Relaxed surfaces of PbCu5Pt2O12 (Pn-3)

Miller indices refer to the conventional cell with roughly a = 7.4 Å. A slab's termination, or an adsorbate's site, needn't be the most stable one. Unless it was free, the lattice is the bulk crystal's, which may come from another functional.

A (111) slab (30 Cu, 72 O, 6 Pb and 12 Pt atoms, net moment 11.9 μB), relaxed in r2SCAN with the first 44 atoms held:
120
Lattice="10.5086 0 0 5.2543 9.1007 0 0 0 27.2903" pbc="T T F"
Cu 5.254 3.034 11.5
Cu 10.509 3.034 11.5
Cu 7.881 7.584 11.5
Cu 13.136 7.584 11.5
O 7.929 0.443 11.949
O 1.673 2.012 11.949
O 6.161 6.646 11.949
O 11.273 4.579 12.534
O 8.838 6.149 12.534
O 11.415 7.473 12.534
Pb 0 0 12.573
Cu 5.254 0 12.573
O 4.346 1.626 12.612
O 6.927 2.951 12.612
O 4.49 4.524 12.612
Cu 2.627 4.55 12.573
Cu 7.881 4.55 12.573
O 9.6 2.454 13.198
O 14.092 7.087 13.198
O 7.834 8.66 13.198
Pt 2.627 1.517 13.645
Pt 7.881 1.517 13.645
Pt 5.254 6.067 13.645
Pt 10.509 6.067 13.645
O 6.162 0.58 14.093
O 2.675 3.474 14.093
O 6.925 5.047 14.093
O 8.836 0.083 14.678
O 0.908 1.407 14.678
Pb 5.254 3.034 14.718
Cu 10.509 3.034 14.718
O 6.019 7.611 14.678
Cu 7.881 7.584 14.718
Cu 13.136 7.584 14.718
O 9.602 4.661 14.756
O 12.18 5.985 14.756
O 9.744 7.555 14.756
O 3.581 1.021 15.341
O 7.834 2.591 15.341
O 4.348 5.489 15.341
Cu 0 0 15.79
Cu 5.254 0 15.79
Cu 2.627 4.55 15.79
Cu 7.881 4.55 15.79
O 5.781 1.225 7.677
O 3.199 3.554 7.687
O 6.898 4.581 7.685
Cu 7.592 0.965 7.815
Cu 2.231 2.027 7.795
O 11.059 1.394 7.976
O 14.22 8.87 7.975
O 6.202 7.781 8.11
Pb 5.286 3.366 8.277
O 9.764 7.718 8.389
Cu 10.278 3.007 8.493
O 9.568 4.684 8.453
O 12.214 5.885 8.464
Cu 13.262 7.372 8.477
Cu 7.941 7.7 8.479
O 3.298 0.848 8.861
O 8.178 2.488 8.868
O 4.292 5.606 8.894
Pt 5.264 9.041 9.216
Pt 5.169 0.208 9.336
Pt 2.718 4.529 9.425
Pt 7.875 4.46 9.37
O 12.087 8.24 9.75
O 11.522 3.529 9.832
O 7.959 6.39 9.816
Pb 10.516 6.181 9.985
O 6.058 1.752 10.267
O 3.715 3.01 10.275
O 6.068 4.382 10.275
Cu 2.578 1.47 10.447
Cu 5.257 6.077 10.396
O 14.895 7.691 10.422
O 9.764 1.348 10.472
Cu 7.945 1.511 10.45
O 6.822 9.029 10.509
O 9.656 8.486 10.998
O 8.876 4.088 11.067
O 12.975 5.624 11.054
O 11.401 3.706 16.219
O 7.986 6.505 16.269
O 12.136 8.002 16.268
Pb 10.502 6.103 16.657
O 6.023 1.583 16.795
O 6.066 4.35 16.755
Cu 5.267 6.008 16.818
Cu 2.64 1.506 16.912
Cu 7.866 1.525 16.89
O 3.617 3.068 16.877
O 9.757 1.407 17.009
O 14.964 7.736 16.954
O 6.825 9.039 17.062
O 8.897 4.081 17.482
O 13.21 5.686 17.559
O 9.479 8.441 17.626
Pt 10.542 3.017 17.92
Pt 13.227 7.697 17.942
Pt 5.288 2.985 18.039
Pt 7.75 7.543 18.037
O 7.737 0.492 18.385
O 1.75 2.154 18.399
O 6.203 6.288 18.377
Cu 5.482 0.054 18.843
Cu 2.573 4.284 18.85
Cu 7.801 4.593 18.88
Pb 10.628 0.268 19.096
O 4.603 1.571 19.114
O 6.88 3.106 19.096
O 11.278 4.458 19.08
O 8.65 6.173 19.21
O 11.624 7.596 19.151
O 4.373 4.228 19.295
Cu 10.498 6.131 19.367
O 9.865 2.187 19.548
Cu 4.656 6.027 19.459
O 14.429 7.683 19.581
O 7.21 8.454 19.668

A (111) slab (30 Cu, 72 O, 6 Pb and 12 Pt atoms, net moment 13.7 μB), relaxed in r2SCAN with the first 47 atoms held:
120
Lattice="10.5086 0 0 5.2543 9.1007 0 0 0 26.8415" pbc="T T F"
O 9.602 2.455 11.051
O 14.09 7.088 11.051
O 7.834 8.658 11.051
Cu 2.627 1.517 11.5
Cu 7.881 1.517 11.5
Cu 5.254 6.067 11.5
Cu 10.509 6.067 11.5
O 6.161 0.579 11.949
O 2.675 3.476 11.949
O 6.927 5.046 11.949
O 8.838 0.082 12.534
O 0.906 1.406 12.534
O 6.019 7.613 12.534
Pb 5.254 3.034 12.573
Cu 10.509 3.034 12.573
O 9.6 4.66 12.612
O 12.181 5.984 12.612
Cu 7.881 7.584 12.573
O 9.744 7.557 12.612
Cu 13.136 7.584 12.573
O 3.583 1.02 13.198
O 7.834 2.593 13.198
O 4.346 5.488 13.198
Pt 0 0 13.645
Pt 5.254 0 13.645
Pt 2.627 4.55 13.645
Pt 7.881 4.55 13.645
O 11.417 3.613 14.093
O 7.929 6.508 14.093
O 12.18 8.081 14.093
Cu 2.627 1.517 14.718
O 6.019 1.543 14.678
Cu 7.881 1.517 14.718
O 3.581 3.116 14.678
O 6.162 4.441 14.678
Cu 5.254 6.067 14.718
Pb 10.509 6.067 14.718
O 9.744 1.488 14.756
O 14.857 7.694 14.756
O 6.925 9.019 14.756
O 8.836 4.055 15.341
O 13.088 5.625 15.341
O 9.602 8.522 15.341
Cu 5.254 3.034 15.79
Cu 10.509 3.034 15.79
Cu 7.881 7.584 15.79
Cu 13.136 7.584 15.79
O 11.112 3.867 7.586
O 8.302 6.645 7.586
O 12.112 7.69 7.586
Cu 5.878 0.08 7.79
Cu 2.384 3.97 7.79
Cu 7.5 5.051 7.79
Cu 0 0 7.913
O 6.183 1.853 7.985
O 3.767 2.82 7.985
O 5.813 4.428 7.985
O 9.744 1.659 8.138
O 14.708 7.609 8.138
O 7.073 8.933 8.138
Pb 10.509 6.067 8.215
Cu 2.792 1.332 8.417
Cu 7.959 1.752 8.417
Cu 5.012 6.017 8.417
O 8.587 3.846 8.842
O 13.393 5.513 8.842
O 9.546 8.842 8.842
Pt 5.254 3.034 9.255
Pt 10.46 3.098 9.315
Pt 13.104 7.51 9.315
Pt 7.961 7.594 9.315
O 7.865 0.36 9.734
O 1.634 2.109 9.734
O 6.264 6.631 9.734
O 11.288 4.677 10.269
O 8.915 6.087 10.269
O 11.322 7.437 10.269
Cu 5.241 0.047 10.442
Cu 2.675 4.538 10.442
Cu 7.847 4.515 10.442
O 4.41 1.687 10.493
O 6.842 2.976 10.493
O 4.51 4.438 10.493
Pb 0 0 10.653
O 8.042 0.442 16.236
O 1.616 1.915 16.236
O 6.105 6.743 16.236
O 11.277 4.663 16.765
O 8.909 6.104 16.765
O 11.341 7.434 16.765
Cu 7.904 4.578 16.874
Cu 13.1 4.556 16.874
Cu 10.521 9.067 16.874
O 4.503 1.686 17.012
O 6.797 3.057 17.012
O 4.463 4.358 17.012
Pb 0 0 17.305
O 9.504 2.414 17.482
O 14.175 7.024 17.482
O 7.847 8.764 17.482
Pt 7.742 1.536 17.91
Pt 2.713 1.628 17.91
Pt 5.307 5.937 17.91
Pt 10.509 6.067 18.024
O 6.259 0.318 18.367
O 2.4 3.521 18.367
O 7.104 5.261 18.367
Cu 10.743 3.072 18.721
Cu 7.797 7.362 18.721
Cu 12.985 7.768 18.721
O 8.764 0.154 18.835
O 1.005 1.434 18.835
O 5.993 7.513 18.835
Pb 5.254 3.034 19.144
O 9.878 4.596 19.063
O 12.098 6.257 19.063
O 9.55 7.349 19.063
O 3.755 1.551 19.538
O 7.288 2.477 19.538
O 4.72 5.073 19.538

A (100) slab (20 Cu, 48 O, 4 Pb and 8 Pt atoms, net moment 11.6 μB), relaxed in r2SCAN with the first 28 atoms held:
80
Lattice="7.4307 0 0 0 7.4307 0 0 0 27.9996" pbc="T T F"
Cu 0 0 11.5
Pt 3.715 0 11.5
Pt 0 3.715 11.5
Cu 3.715 3.715 11.5
O 5.574 4.29 12.007
O 5.572 6.856 12.007
O 4.222 1.856 12.075
O 6.924 1.859 12.075
Pb 1.858 1.858 13.358
Cu 5.573 1.858 13.358
O 0.575 4.222 13.356
O 3.141 4.222 13.359
Cu 1.858 5.573 13.358
Cu 5.573 5.573 13.358
O 0.575 6.924 13.359
O 3.141 6.924 13.356
O 4.222 1.859 14.641
O 6.924 1.856 14.641
O 5.572 4.29 14.708
O 5.574 6.856 14.708
Pt 0 0 15.215
Cu 3.715 0 15.215
Cu 0 3.715 15.215
Pt 3.715 3.715 15.215
O 1.856 0.575 15.722
O 1.859 3.141 15.722
O 0.507 5.574 15.79
O 3.208 5.572 15.79
O 3.978 1.861 6.998
O 7.168 1.854 6.998
O 5.526 4.167 7.459
O 5.62 6.979 7.459
Pt 0.027 0.171 7.774
Cu 3.759 0.16 7.76
Pt 3.688 3.544 7.774
Cu 7.387 3.555 7.76
O 3.268 5.486 8.244
O 0.447 5.66 8.244
O 1.915 0.544 8.3
O 1.8 3.171 8.3
Pb 5.573 5.573 9.337
Cu 1.858 5.573 9.532
Cu 1.858 1.858 9.63
O 4.382 0.432 9.704
O 6.946 0.575 9.67
Cu 5.573 1.858 9.744
O 4.2 3.14 9.67
O 6.764 3.284 9.704
O 0.466 5.561 10.828
O 3.249 5.585 10.828
O 1.874 0.583 10.993
O 1.841 3.132 10.993
Cu 1.858 1.858 17.023
Pb 5.573 5.573 17.039
O 4.292 0.532 17.147
O 6.83 0.482 17.098
Cu 5.573 1.858 17.081
O 4.316 3.233 17.098
O 6.854 3.183 17.147
Cu 1.858 5.573 17.072
O 1.751 0.484 18.238
O 1.964 3.231 18.238
O 0.454 5.458 18.317
O 3.262 5.688 18.317
Pt 3.496 0.142 18.989
Pt 0.22 3.573 18.989
Cu 3.654 3.858 19.054
Cu 0.061 7.288 19.054
O 5.818 3.786 19.837
O 5.328 7.36 19.837
O 0 1.709 19.864
O 3.716 2.006 19.864
Cu 5.573 1.858 20.102
Cu 5.573 5.573 20.493
O 1.082 3.93 20.721
O 3.601 4.808 20.738
Cu 1.858 5.573 20.727
O 0.114 6.338 20.738
O 2.634 7.217 20.721
Pb 1.858 1.858 21.437

A (110) slab (20 Cu, 48 O, 4 Pb and 8 Pt atoms, net moment 11.4 μB), relaxed in r2SCAN with the first 32 atoms held:
80
Lattice="7.4307 0 0 0 10.5086 0 0 0 24.1657" pbc="T T F"
Cu 0 0 10.745
Pt 3.715 0 10.745
Cu 1.858 2.627 10.745
Cu 5.573 2.627 10.745
O 5.572 4.49 10.697
Cu 0 5.254 10.745
Pt 3.715 5.254 10.745
Cu 1.858 7.881 10.745
Cu 5.573 7.881 10.745
O 1.859 9.744 10.697
O 5.572 0.765 10.793
O 1.859 6.019 10.793
O 0.575 3.581 11.701
O 3.141 3.583 11.7
O 4.29 8.838 11.7
O 6.856 8.836 11.701
O 0.507 0.908 12.466
O 3.208 0.906 12.464
O 4.222 6.161 12.464
O 6.924 6.162 12.466
O 5.574 2.579 12.608
O 1.856 7.834 12.608
Cu 1.858 0 13.372
Pb 5.573 0 13.372
Pt 0 2.627 13.372
Cu 3.715 2.627 13.372
Pb 1.858 5.254 13.372
Cu 5.573 5.254 13.372
Pt 0 7.881 13.372
Cu 3.715 7.881 13.372
O 1.856 2.675 14.137
O 5.574 7.929 14.137
O 4.265 1.18 7.25
O 3.166 6.434 7.25
O 6.926 1.123 7.278
O 0.505 6.377 7.278
O 1.864 2.539 7.432
O 5.566 7.793 7.432
Pb 2.173 0.284 7.675
Pb 5.257 5.538 7.675
Cu 5.556 0.194 8.113
Cu 1.875 5.448 8.113
Pt 0.041 2.692 8.217
Cu 3.746 2.73 8.202
Pt 7.39 7.946 8.217
Cu 3.685 7.984 8.202
O 5.593 2.814 8.903
O 3.268 4.469 8.929
O 1.837 8.068 8.903
O 4.162 9.724 8.929
O 0.527 4.453 8.97
O 6.903 9.707 8.97
O 3.056 1.59 9.779
O 4.375 6.844 9.779
O 0.528 1.705 9.855
O 6.902 6.959 9.855
O 6.959 4.364 14.216
O 0.471 9.618 14.216
O 4.245 4.367 14.316
O 3.186 9.622 14.316
O 6.825 1.617 15.022
O 0.605 6.871 15.022
O 4.226 1.734 15.202
O 3.205 6.988 15.202
Cu 5.66 2.681 15.982
Cu 1.692 2.778 16.031
Cu 7.389 5.238 15.997
Cu 1.77 7.936 15.982
Cu 5.738 8.032 16.031
Cu 0.042 10.492 15.997
Pt 3.517 0.057 16.061
O 2.001 4.619 16.104
Pt 3.914 5.311 16.061
O 5.43 9.873 16.104
O 1.757 0.936 16.375
O 5.674 6.191 16.375
O 7.098 3.545 16.732
O 0.333 8.799 16.732
O 4.519 3.738 16.952
O 2.911 8.992 16.952
